Relaxed surfaces of PdAu8Rh6Ru9 (P-62m)

Miller indices refer to the conventional cell with roughly a = 4.8 Å, c = 18.2 Å. A slab's termination, or an adsorbate's site, needn't be the most stable one. Unless it was free, the lattice is the bulk crystal's, which may come from another functional.

A (0001) slab (8 Au, 1 Pd, 6 Rh and 9 Ru atoms), relaxed in r2SCAN with the first 12 atoms held:
24
Lattice="4.7744 0 0 -2.3872 4.1348 0 0 0 30.0642" pbc="T T F"
Au 2.387 1.378 5.906
Au 0 2.757 5.906
Pd 0 0 6.067
Au 1.592 0 8.477
Au -0.796 1.379 8.477
Au 1.591 2.756 8.477
Rh 3.181 0 10.863
Rh 0.797 1.38 10.863
Rh -1.59 2.755 10.863
Ru 0 0 12.961
Ru 2.387 1.378 12.958
Ru 0 2.757 12.958
Ru 3.183 0 15.039
Ru 0.796 1.378 15.039
Ru -1.592 2.757 15.039
Ru 0 0 17.126
Ru 2.387 1.378 17.125
Ru 0 2.757 17.125
Rh 3.183 0 19.214
Rh 0.796 1.378 19.214
Rh -1.591 2.757 19.214
Au 1.592 0 21.62
Au -0.796 1.378 21.62
Au 1.591 2.756 21.62

A (0001) slab with H added as an adsorbate (24 Au, 1 H, 3 Pd, 18 Rh and 27 Ru atoms), relaxed in r2SCAN with the first 36 atoms held:
73
Lattice="0 8.2696 0 -7.1616 4.1348 0 0 0 30.0642" pbc="T T F"
Au -0.796 1.378 5.946
Au -3.183 2.756 5.946
Au -5.57 4.135 5.946
Au -0.796 4.135 5.946
Au -3.183 5.513 5.946
Au -5.57 6.891 5.946
Au -0.796 6.891 5.946
Au -3.183 8.27 5.946
Au -5.57 9.648 5.946
Rh -1.592 2.757 8.352
Rh -3.978 4.135 8.352
Rh -6.366 5.512 8.352
Rh -1.592 5.512 8.352
Rh -3.979 6.892 8.352
Rh -6.365 8.27 8.352
Rh -1.591 8.27 8.352
Rh -3.979 9.647 8.352
Rh -6.366 11.027 8.352
Ru 0 0 10.446
Ru -2.387 1.378 10.443
Ru -4.774 2.757 10.443
Ru 0 2.757 10.443
Ru -2.387 4.135 10.446
Ru -4.774 5.513 10.443
Ru 0 5.513 10.443
Ru -2.387 6.891 10.443
Ru -4.774 8.27 10.446
Ru -1.593 2.759 12.524
Ru -3.976 4.135 12.524
Ru -6.367 5.511 12.524
Ru -1.593 5.511 12.524
Ru -3.98 6.894 12.524
Ru -6.363 8.27 12.524
Ru -1.589 8.27 12.524
Ru -3.98 9.645 12.524
Ru -6.367 11.028 12.524
Ru 0 0 14.604
Ru 0 2.756 14.609
Ru -2.389 4.132 14.603
Ru -4.775 5.513 14.609
Ru -2.389 6.893 14.607
Ru -4.775 8.269 14.604
Ru -7.159 9.647 14.607
Ru -2.387 9.647 14.61
Ru -4.775 11.026 14.61
Rh -1.59 2.753 16.693
Rh -3.983 4.135 16.693
Rh -6.362 5.52 16.698
Rh -1.589 5.518 16.697
Rh -3.973 6.884 16.693
Rh -6.375 8.271 16.693
Rh -1.6 8.269 16.694
Rh -3.974 9.655 16.694
Rh -6.362 11.018 16.694
Au -0.793 1.379 19.085
Au -3.182 2.758 19.078
Au -5.571 4.137 19.085
Au -0.79 4.129 19.091
Au -3.191 5.515 19.091
Au -5.572 6.888 19.091
Au -0.795 6.893 19.086
Au -3.181 8.27 19.073
Au -5.571 9.65 19.073
Pd -2.38 4.148 21.482
Pd -4.769 8.278 21.473
Au -2.393 1.384 21.648
Au -4.767 2.754 21.648
Pd -7.16 4.138 21.563
Au -2.382 6.897 21.639
Au -7.16 9.655 21.639
Au -0.019 2.798 21.784
Au -4.728 5.517 21.784
H -6.432 5.398 22.555

A (0001) slab with H added as an adsorbate (24 Au, 1 H, 3 Pd, 18 Rh and 27 Ru atoms), relaxed in r2SCAN with the first 36 atoms held:
73
Lattice="0 8.2696 0 -7.1616 4.1348 0 0 0 30.0642" pbc="T T F"
Au -0.796 1.378 5.946
Au -3.183 2.756 5.946
Au -5.57 4.135 5.946
Au -0.796 4.135 5.946
Au -3.183 5.513 5.946
Au -5.57 6.891 5.946
Au -0.796 6.891 5.946
Au -3.183 8.27 5.946
Au -5.57 9.648 5.946
Rh -1.592 2.757 8.352
Rh -3.978 4.135 8.352
Rh -6.366 5.512 8.352
Rh -1.592 5.512 8.352
Rh -3.979 6.892 8.352
Rh -6.365 8.27 8.352
Rh -1.591 8.27 8.352
Rh -3.979 9.647 8.352
Rh -6.366 11.027 8.352
Ru 0 0 10.446
Ru -2.387 1.378 10.443
Ru -4.774 2.757 10.443
Ru 0 2.757 10.443
Ru -2.387 4.135 10.446
Ru -4.774 5.513 10.443
Ru 0 5.513 10.443
Ru -2.387 6.891 10.443
Ru -4.774 8.27 10.446
Ru -1.593 2.759 12.524
Ru -3.976 4.135 12.524
Ru -6.367 5.511 12.524
Ru -1.593 5.511 12.524
Ru -3.98 6.894 12.524
Ru -6.363 8.27 12.524
Ru -1.589 8.27 12.524
Ru -3.98 9.645 12.524
Ru -6.367 11.028 12.524
Ru 0 0.001 14.604
Ru -2.387 1.378 14.609
Ru 0 2.756 14.609
Ru -2.387 4.134 14.603
Ru -4.776 5.513 14.606
Ru -2.386 6.892 14.606
Ru -4.776 8.272 14.605
Ru -7.16 9.648 14.61
Ru -4.775 11.024 14.61
Rh -1.59 2.753 16.694
Rh -3.985 4.133 16.694
Rh -6.359 5.52 16.693
Rh -1.587 5.518 16.694
Rh -3.975 6.886 16.693
Rh -6.374 8.268 16.695
Rh -1.601 8.267 16.693
Rh -3.973 9.655 16.695
Rh -6.362 11.02 16.696
Au -0.798 1.383 19.075
Au -3.181 2.756 19.096
Au -5.574 4.141 19.085
Au -0.796 4.133 19.096
Au -3.186 5.519 19.071
Au -5.577 6.894 19.089
Au -0.799 6.898 19.085
Au -3.182 8.277 19.089
Au -5.574 9.654 19.067
Pd -2.41 4.174 21.489
Pd -4.797 8.309 21.477
Pd -0.02 0.035 21.557
Au -4.794 2.787 21.639
Au -0.017 5.546 21.639
Au -4.784 5.546 21.652
Au -2.411 6.916 21.652
Au -2.442 1.41 21.779
Au 0 2.82 21.779
H -0.737 1.276 22.567

A (0001) slab with H added as an adsorbate (24 Au, 1 H, 3 Pd, 18 Rh and 27 Ru atoms), relaxed in r2SCAN with the first 36 atoms held:
73
Lattice="0 8.2696 0 -7.1616 4.1348 0 0 0 30.0642" pbc="T T F"
Au -0.796 1.378 5.946
Au -3.183 2.756 5.946
Au -5.57 4.135 5.946
Au -0.796 4.135 5.946
Au -3.183 5.513 5.946
Au -5.57 6.891 5.946
Au -0.796 6.891 5.946
Au -3.183 8.27 5.946
Au -5.57 9.648 5.946
Rh -1.592 2.757 8.352
Rh -3.978 4.135 8.352
Rh -6.366 5.512 8.352
Rh -1.592 5.512 8.352
Rh -3.979 6.892 8.352
Rh -6.365 8.27 8.352
Rh -1.591 8.27 8.352
Rh -3.979 9.647 8.352
Rh -6.366 11.027 8.352
Ru 0 0 10.446
Ru -2.387 1.378 10.443
Ru -4.774 2.757 10.443
Ru 0 2.757 10.443
Ru -2.387 4.135 10.446
Ru -4.774 5.513 10.443
Ru 0 5.513 10.443
Ru -2.387 6.891 10.443
Ru -4.774 8.27 10.446
Ru -1.593 2.759 12.524
Ru -3.976 4.135 12.524
Ru -6.367 5.511 12.524
Ru -1.593 5.511 12.524
Ru -3.98 6.894 12.524
Ru -6.363 8.27 12.524
Ru -1.589 8.27 12.524
Ru -3.98 9.645 12.524
Ru -6.367 11.028 12.524
Ru 0 0 14.605
Ru -2.387 4.135 14.592
Ru -4.776 5.514 14.608
Ru -7.16 6.891 14.608
Ru -2.388 6.893 14.608
Ru -4.774 8.27 14.609
Ru -7.16 9.648 14.608
Ru -2.388 9.646 14.608
Ru -4.776 11.025 14.608
Rh -1.591 2.756 16.691
Rh -3.98 4.135 16.691
Rh -6.362 5.521 16.693
Rh -1.591 5.514 16.691
Rh -3.975 6.885 16.697
Rh -6.373 8.27 16.697
Rh -1.6 8.27 16.693
Rh -3.975 9.654 16.697
Rh -6.362 11.018 16.693
Au -0.795 1.377 19.076
Au -3.184 2.754 19.086
Au -5.572 4.135 19.076
Au -0.793 4.135 19.086
Au -3.184 5.515 19.086
Au -5.572 6.888 19.089
Au -0.795 6.893 19.076
Au -3.18 8.27 19.089
Au -5.572 9.651 19.089
Pd -2.387 4.135 21.49
Pd -4.774 8.27 21.496
Pd 0 0 21.567
Au -2.389 1.38 21.685
Au -4.772 2.756 21.685
Au 0 2.759 21.685
Au -4.772 5.514 21.685
Au 0 5.511 21.685
Au -2.389 6.89 21.685
H 0 0 23.102

A (0001) slab with O2H added as an adsorbate (24 Au, 1 H, 2 O, 3 Pd, 18 Rh and 27 Ru atoms), relaxed in r2SCAN with the first 36 atoms held:
75
Lattice="0 8.2696 0 -7.1616 4.1348 0 0 0 30.0642" pbc="T T F"
Au -0.796 1.378 5.946
Au -3.183 2.756 5.946
Au -5.57 4.135 5.946
Au -0.796 4.135 5.946
Au -3.183 5.513 5.946
Au -5.57 6.891 5.946
Au -0.796 6.891 5.946
Au -3.183 8.27 5.946
Au -5.57 9.648 5.946
Rh -1.592 2.757 8.352
Rh -3.978 4.135 8.352
Rh -6.366 5.512 8.352
Rh -1.592 5.512 8.352
Rh -3.979 6.892 8.352
Rh -6.365 8.27 8.352
Rh -1.591 8.27 8.352
Rh -3.979 9.647 8.352
Rh -6.366 11.027 8.352
Ru 0 0 10.446
Ru -2.387 1.378 10.443
Ru -4.774 2.757 10.443
Ru 0 2.757 10.443
Ru -2.387 4.135 10.446
Ru -4.774 5.513 10.443
Ru 0 5.513 10.443
Ru -2.387 6.891 10.443
Ru -4.774 8.27 10.446
Ru -1.593 2.759 12.524
Ru -3.976 4.135 12.524
Ru -6.367 5.511 12.524
Ru -1.593 5.511 12.524
Ru -3.98 6.894 12.524
Ru -6.363 8.27 12.524
Ru -1.589 8.27 12.524
Ru -3.98 9.645 12.524
Ru -6.367 11.028 12.524
Ru -0.001 0 14.605
Ru 0 2.754 14.608
Ru -2.387 4.135 14.594
Ru -4.776 5.513 14.608
Ru 0 5.516 14.609
Ru -2.386 6.893 14.61
Ru -4.774 8.27 14.605
Ru -2.386 9.646 14.609
Ru -4.777 11.026 14.608
Rh -1.587 2.75 16.694
Rh -3.986 4.136 16.692
Rh -6.363 5.518 16.697
Rh -1.587 5.519 16.693
Rh -3.976 6.884 16.691
Rh -6.373 8.27 16.692
Rh -1.596 8.27 16.699
Rh -3.976 9.654 16.691
Rh -6.363 11.022 16.697
Au -0.791 1.371 19.11
Au -3.184 2.756 19.065
Au -5.577 4.135 19.105
Au -0.795 4.135 19.066
Au -3.183 5.516 19.066
Au -5.572 6.89 19.075
Au -0.793 6.898 19.105
Au -3.181 8.27 19.073
Au -5.572 9.651 19.074
Pd -2.393 4.139 21.472
Pd -4.777 8.274 21.486
Au -2.403 1.388 21.642
Au -0.005 2.773 21.641
Au -4.768 5.523 21.639
Au -0.004 5.508 21.645
Pd -0.005 0.003 21.67
Au -4.772 2.757 21.653
Au -2.398 6.893 21.661
O -7.109 12.305 23.682
O -0.01 1.177 24.274
H -0.961 1.278 24.449

A (0001) slab with O2H added as an adsorbate (24 Au, 1 H, 2 O, 3 Pd, 18 Rh and 27 Ru atoms), relaxed in r2SCAN with the first 36 atoms held:
75
Lattice="0 8.2696 0 -7.1616 4.1348 0 0 0 30.0642" pbc="T T F"
Au -2.387 1.378 5.906
Au -4.774 2.757 5.906
Au 0 2.757 5.906
Au -4.774 5.513 5.906
Au 0 5.513 5.906
Au -2.387 6.891 5.906
Pd 0 0 6.067
Pd -2.387 4.135 6.067
Pd -4.774 8.27 6.067
Au -0.796 1.379 8.477
Au -3.183 2.756 8.477
Au -5.57 4.135 8.477
Au -0.795 4.135 8.477
Au -3.183 5.513 8.477
Au -5.57 6.891 8.477
Au -0.796 6.891 8.477
Au -3.182 8.27 8.477
Au -5.57 9.648 8.477
Rh -1.59 2.755 10.863
Rh -3.981 4.135 10.863
Rh -6.365 5.515 10.863
Rh -1.59 5.515 10.863
Rh -3.978 6.89 10.863
Rh -6.368 8.27 10.863
Rh -1.593 8.27 10.863
Rh -3.978 9.65 10.863
Rh -6.365 11.024 10.863
Ru 0 0 12.961
Ru -2.387 1.378 12.958
Ru -4.774 2.757 12.958
Ru 0 2.757 12.958
Ru -2.387 4.135 12.961
Ru -4.774 5.513 12.958
Ru 0 5.513 12.958
Ru -2.387 6.891 12.958
Ru -4.774 8.27 12.961
Ru -1.591 2.759 15.039
Ru -3.977 4.134 15.036
Ru -6.366 5.515 15.04
Ru -1.591 5.51 15.039
Ru -3.979 6.892 15.039
Ru -6.365 8.27 15.041
Ru -1.591 8.27 15.039
Ru -3.98 9.647 15.04
Ru -6.366 11.024 15.041
Ru -0.001 0 17.121
Ru -2.386 1.383 17.125
Ru -4.769 2.762 17.122
Ru -0.002 2.762 17.129
Ru -2.389 4.135 17.14
Ru -4.769 5.508 17.122
Ru -0.002 5.507 17.127
Ru -2.387 6.886 17.123
Ru -4.777 8.268 17.125
Rh -1.577 2.733 19.226
Rh -3.981 4.134 19.209
Rh -6.371 5.51 19.203
Rh -1.58 5.531 19.223
Rh -3.979 6.887 19.199
Rh -6.366 8.269 19.207
Rh -1.592 8.269 19.198
Rh -3.98 9.652 19.199
Rh -6.37 11.029 19.202
Au -0.829 1.391 21.623
Au -3.199 2.757 21.62
Au -5.554 4.137 21.571
Au -0.811 4.138 21.626
Au -3.198 5.517 21.623
Au -5.591 6.894 21.602
Au -0.827 6.882 21.616
Au -3.225 8.271 21.562
Au -5.592 9.65 21.603
O -0.724 8.334 23.554
O -6.52 4.101 24.028
H -6.419 4.944 24.493
